Relaxed surfaces of BaPtAu4 (P-6m2)

Miller indices refer to the conventional cell with roughly a = 5.7 Å, c = 4.5 Å. A slab's termination, or an adsorbate's site, needn't be the most stable one. Unless it was free, the lattice is the bulk crystal's, which may come from another functional.

A (11-21) slab (40 Au, 10 Ba and 10 Pt atoms), relaxed in r2SCAN with the first 14 atoms held:
60
Lattice="7.3048 0 0 -0.9663 14.5776 0 0 0 27.9246" pbc="T T F"
Au 4.798 2.364 12.75
Au 4.315 9.652 12.75
Au 2.507 1.063 13.972
Pt 0 2.279 13.962
Ba 2.274 4.708 13.962
Au 5.926 4.7 13.953
Au 4.548 7.138 13.962
Au 2.024 8.352 13.972
Pt -0.483 9.568 13.962
Ba 1.791 11.997 13.962
Au 5.443 11.988 13.953
Au 4.065 14.427 13.962
Au -0.233 7.072 15.175
Au -0.716 14.361 15.175
Au 7.05 0.269 8.346
Ba 4.53 2.602 8.928
Ba 3.966 9.8 8.946
Au 0.856 2.612 9.102
Au 6.795 5.126 9.054
Au 0.348 9.756 9.144
Au 6.26 12.202 9.07
Au 3.815 13.578 9.123
Au 4.342 6.26 9.161
Pt 2.309 0.293 9.269
Pt 1.789 7.525 9.271
Au 2.036 4.934 10.223
Au 1.556 12.235 10.226
Au 2.316 2.459 11.523
Au 7.062 3.64 11.538
Pt 4.494 4.775 11.53
Ba 6.812 7.273 11.491
Au 1.829 9.761 11.542
Au 6.575 10.919 11.543
Pt 4.004 12.059 11.508
Ba -0.957 14.538 11.546
Au 3.188 7.251 11.566
Au 2.732 14.55 11.565
Au 1.38 2.134 16.387
Ba 5.013 2.118 16.429
Au 0.038 4.602 16.384
Au 4.753 5.796 16.362
Pt 2.19 6.921 16.413
Au 0.868 9.402 16.381
Ba 4.509 9.418 16.382
Au -0.453 11.89 16.395
Au 4.27 13.086 16.357
Pt 1.707 14.225 16.408
Au 2.511 4.495 17.712
Au 2.04 11.774 17.69
Pt 5.119 4.353 18.634
Pt 4.67 11.776 18.68
Au 0.168 3.12 18.785
Au 3.717 6.818 18.806
Au 2.208 9.168 18.842
Au -0.243 10.463 18.815
Au 3.212 14.174 18.762
Au 2.831 1.951 18.859
Ba -0.061 6.725 19.011
Ba -0.478 14.109 18.966
Au 4.828 9.183 19.583

A (11-21) slab (20 Au, 5 Ba and 5 Pt atoms), relaxed in r2SCAN with the first 12 atoms held:
30
Lattice="7.3048 0 0 0.4831 7.2888 0 0 0 26.7216" pbc="T T F"
Au 5.264 4.944 11.547
Au 3.007 6.224 12.75
Pt 5.031 0.151 12.759
Ba 2.757 2.58 12.759
Au 6.409 2.571 12.769
Au 0.483 5.01 12.759
Au 0.233 0.236 13.972
Au 2.757 0.301 15.184
Au 5.281 1.516 15.175
Pt 0.483 2.731 15.184
Au 1.862 5.152 15.194
Ba 5.514 5.161 15.184
Ba 5.051 4.649 7.781
Au 4.859 1.03 7.929
Au 1.381 4.717 7.95
Au 2.741 7.058 7.866
Pt 7.181 2.322 8.075
Au 2.48 2.312 9.067
Pt 2.837 4.787 10.333
Ba 0.502 7.278 10.264
Au 4.152 7.275 10.332
Au 4.986 2.462 10.351
Au 0.269 3.682 10.362
Au 2.952 2.791 16.496
Pt 3.241 5.415 17.501
Au 4.177 0.464 17.617
Au 5.579 2.854 17.64
Au 0.743 4.174 17.614
Ba 0.581 0.449 17.807
Au 5.807 5.459 18.417

A (20-21) slab (40 Au, 10 Ba and 10 Pt atoms), relaxed in r2SCAN with the first 18 atoms held:
60
Lattice="10.6667 0 0 -3.1144 11.0988 0 0 0 26.7058" pbc="T T F"
Pt 2.219 3.616 11.535
Pt 0.662 9.165 11.535
Ba 7.552 2.119 12.262
Ba 5.995 7.669 12.262
Au 2.219 0.623 12.989
Au 0.662 6.172 12.989
Au 4.107 2.661 13.347
Au 3.334 5.414 13.347
Au 2.55 8.21 13.347
Au 1.777 10.963 13.347
Au 8.656 5.422 13.364
Au 7.099 10.971 13.364
Pt 5.995 4.675 13.716
Pt 4.438 10.225 13.716
Ba 0.662 3.179 14.443
Ba -0.895 8.728 14.443
Au 5.995 1.682 15.171
Au 4.438 7.232 15.171
Ba 7.387 11.036 7.986
Au 2.112 9.598 8.648
Au 3.721 4.009 8.698
Au 7.199 0.54 9.014
Au 1.151 3.124 8.964
Au 4.84 8.819 9.016
Au -0.525 9.017 8.96
Au 6.472 3.189 9.107
Au 5.59 6.181 9.107
Pt 9.117 2.456 9.411
Pt 7.478 8.176 9.427
Ba 2.09 6.57 9.901
Ba 3.803 1.064 10.045
Au 7.657 5.15 10.685
Au 5.963 10.65 10.89
Au -0.4 4.362 11.114
Au -1.189 7.168 11.118
Au 0.356 1.585 11.176
Au 4.931 4.383 11.198
Au -1.99 9.923 11.175
Au 3.316 9.901 11.197
Au 3.297 0.944 15.482
Au 8.668 0.936 15.543
Au 7.849 3.713 15.549
Au 1.728 6.456 15.468
Au 7.08 6.463 15.547
Au 6.333 9.262 15.534
Pt 0.676 0.189 15.828
Pt -0.945 5.717 15.906
Ba 2.831 9.779 16.769
Ba 4.572 4.279 16.991
Au 9.757 2.88 17.41
Au 8.26 8.176 17.415
Au 1.798 2.069 17.632
Au 1.1 4.751 17.612
Au 0.268 7.598 17.611
Au -0.53 10.27 17.633
Pt 4.509 1.248 17.841
Au 7.125 1.821 17.772
Pt 2.973 6.847 17.81
Au 5.492 7.725 17.774
Ba 6.865 10.92 18.621

A (10-10) slab (12 Au, 3 Ba and 3 Pt atoms), relaxed in r2SCAN with the first 6 atoms held:
18
Lattice="4.4877 0 0 0 5.7637 0 0 0 29.1108" pbc="T T F"
Au 2.244 0 12.904
Ba 0 2.882 12.892
Pt 0 0 14.555
Au 2.244 1.43 15.381
Au 2.244 4.334 15.381
Au 0 2.882 16.219
Ba 0 0 7.916
Au 2.244 2.882 7.855
Pt 0 2.882 9.46
Au 2.244 1.45 10.35
Au 2.244 4.313 10.35
Au 0 0 11.197
Ba 0 0 17.921
Au 2.244 2.882 17.923
Pt 0 2.882 19.653
Au 2.244 1.427 20.369
Au 2.244 4.337 20.369
Au 0 0 21.033

A (11-20) slab (20 Au, 5 Ba and 5 Pt atoms), relaxed in r2SCAN:
30
Lattice="4.4877 0 0 0 9.9831 0 0 0 30.187" pbc="T T F"
Au 2.244 2.635 8.093
Ba 0 4.936 9.247
Pt 0 1.628 9.327
Au 2.244 0.005 9.413
Au 0 8.449 9.43
Au 2.244 7.378 10.616
Au 2.244 2.431 10.85
Pt 0 6.62 12.112
Au 0 3.355 12.197
Au 2.244 5.01 12.174
Ba 0 9.965 12.237
Au 2.244 7.471 13.598
Au 2.244 2.518 13.69
Pt 0 1.662 15.094
Ba 0 5.013 15.094
Au 0 8.294 15.094
Au 2.244 9.976 15.094
Au 2.244 2.518 16.497
Au 2.244 7.471 16.589
Ba 0 9.965 17.95
Au 0 3.355 17.99
Au 2.244 5.01 18.013
Pt 0 6.62 18.075
Au 2.244 2.431 19.337
Au 2.244 7.378 19.571
Au 2.244 0.005 20.774
Au 0 8.449 20.757
Pt 0 1.628 20.86
Ba 0 4.936 20.94
Au 2.244 2.635 22.094

A (21-31) slab (24 Au, 6 Ba and 6 Pt atoms), relaxed in r2SCAN with the first 14 atoms held:
36
Lattice="7.3048 0 0 3.2402 10.1627 0 0 0 25.9363" pbc="T T F"
Au 5.764 9.705 11.08
Au 3.24 8.528 11.378
Au 7.538 1.097 11.956
Ba 5.514 6.169 11.958
Au 9.166 6.162 11.969
Pt 7.788 3.809 12.538
Au 5.281 2.627 12.819
Au 2.757 1.45 13.118
Au 2.99 4.181 13.695
Au 4.619 9.247 13.709
Ba 8.271 9.253 13.697
Pt 3.24 6.894 14.277
Au 8.038 5.711 14.558
Au 5.514 4.534 14.857
Au 4.934 2.259 8.128
Ba 3.209 9.947 8.425
Au 6.77 10.151 8.512
Au 5.166 5.041 8.705
Pt 5.487 7.749 9.156
Au 3.026 6.576 9.35
Au 7.759 5.49 9.564
Au 8.064 8.186 10.132
Ba 2.705 3.108 10.206
Au 6.497 3.102 10.211
Pt 5.076 0.705 10.791
Au 4.114 2.138 15.361
Au 5.698 7.258 15.486
Ba 7.842 2.133 15.613
Pt 5.951 9.948 16.024
Au 3.425 8.84 16.292
Au 8.214 7.669 16.654
Au 5.379 0.204 16.999
Au 7.014 5.205 17.16
Ba 3.298 5.346 17.286
Pt 5.461 3.11 17.497
Au 3.194 1.678 17.943

A (30-31) slab (28 Au, 7 Ba and 7 Pt atoms), relaxed in r2SCAN with the first 18 atoms held:
42
Lattice="5.7637 0 0 2.8819 14.3587 0 0 0 25.9284" pbc="T T F"
Au 5.764 8.042 11.02
Au 2.882 0.578 11.788
Au 1.43 2.974 11.782
Au 4.334 2.974 11.782
Pt 5.764 5.365 11.788
Ba 2.882 10.151 11.788
Au 5.764 12.25 12.58
Ba 0 0 13.348
Au 2.882 4.786 13.348
Au 4.334 7.182 13.342
Au 7.194 7.182 13.342
Pt 5.764 9.572 13.348
Au 2.882 2.099 14.14
Ba 5.764 4.208 14.908
Au 2.882 8.994 14.908
Au 4.334 11.389 14.902
Au 7.194 11.389 14.902
Pt 5.764 13.78 14.908
Au 2.879 13.871 8.001
Ba 2.874 1.492 8.58
Au 5.768 6.455 8.682
Au 4.251 8.848 8.759
Au 7.278 8.848 8.76
Pt 2.882 11.205 8.932
Au 5.766 3.856 9.379
Au 5.762 10.84 9.95
Pt 5.757 1.244 10.095
Ba 2.885 5.941 10.173
Au 4.288 13.141 10.311
Au 7.234 13.141 10.308
Au 2.881 6.249 15.636
Au 1.436 1.218 16.513
Au 4.33 1.217 16.511
Pt 2.883 3.564 16.511
Au 2.887 13.219 16.516
Ba 5.762 8.372 16.622
Au 2.883 10.524 17.318
Au 5.761 3.162 17.839
Pt 2.88 7.903 17.763
Au 1.402 5.517 17.918
Au 4.359 5.518 17.919
Ba 5.769 12.732 17.898

A (21-32) slab (32 Au, 8 Ba and 8 Pt atoms), relaxed in r2SCAN with the first 16 atoms held:
48
Lattice="7.3048 0 0 1.7908 12.2399 0 0 0 27.3635" pbc="T T F"
Pt 2.274 2.381 11.993
Au 7.072 3.571 12.243
Au 4.297 9.683 12.232
Au 4.548 4.763 12.475
Au 3.169 7.155 12.949
Ba 6.822 7.144 12.956
Pt 1.791 9.526 13.437
Au 2.024 4.587 13.676
Au 6.589 10.715 13.687
Au 4.065 11.907 13.919
Ba 4.548 2.049 14.4
Au 0.895 2.059 14.393
Pt 6.822 4.43 14.881
Au 4.315 5.62 15.131
Au 8.845 11.732 15.12
Au 1.791 6.812 15.363
Au 0.275 0.325 8.295
Au 2.419 7.883 8.326
Ba 4.655 10.3 8.48
Au 8.164 10.182 8.643
Pt 5.008 0.245 9.213
Au 2.505 1.464 9.326
Au 7.033 7.626 9.409
Au 7.31 2.755 9.535
Ba 2.358 5.01 9.892
Au 6.005 5.191 10.084
Pt 4.495 7.485 10.424
Au 4.741 2.61 10.687
Au 2.024 8.69 10.873
Au 6.805 9.882 11.07
Au 3.601 0.025 11.531
Ba 7.285 0.046 11.526
Au 7.725 9.183 15.848
Ba 4.105 9.202 15.884
Pt 6.402 11.606 16.309
Au 2.079 0.511 16.509
Au 6.607 6.59 16.632
Au 6.797 1.764 16.71
Au 5.381 4.137 17.362
Pt 4.027 6.625 17.646
Ba 1.818 4.214 17.67
Au 4.257 1.653 18.011
Au 1.648 7.759 18.016
Au 6.27 8.815 18.298
Au 5.072 11.229 18.683
Ba 8.626 11.228 18.799
Pt 1.718 1.242 19.039
Au 6.661 2.4 19.333
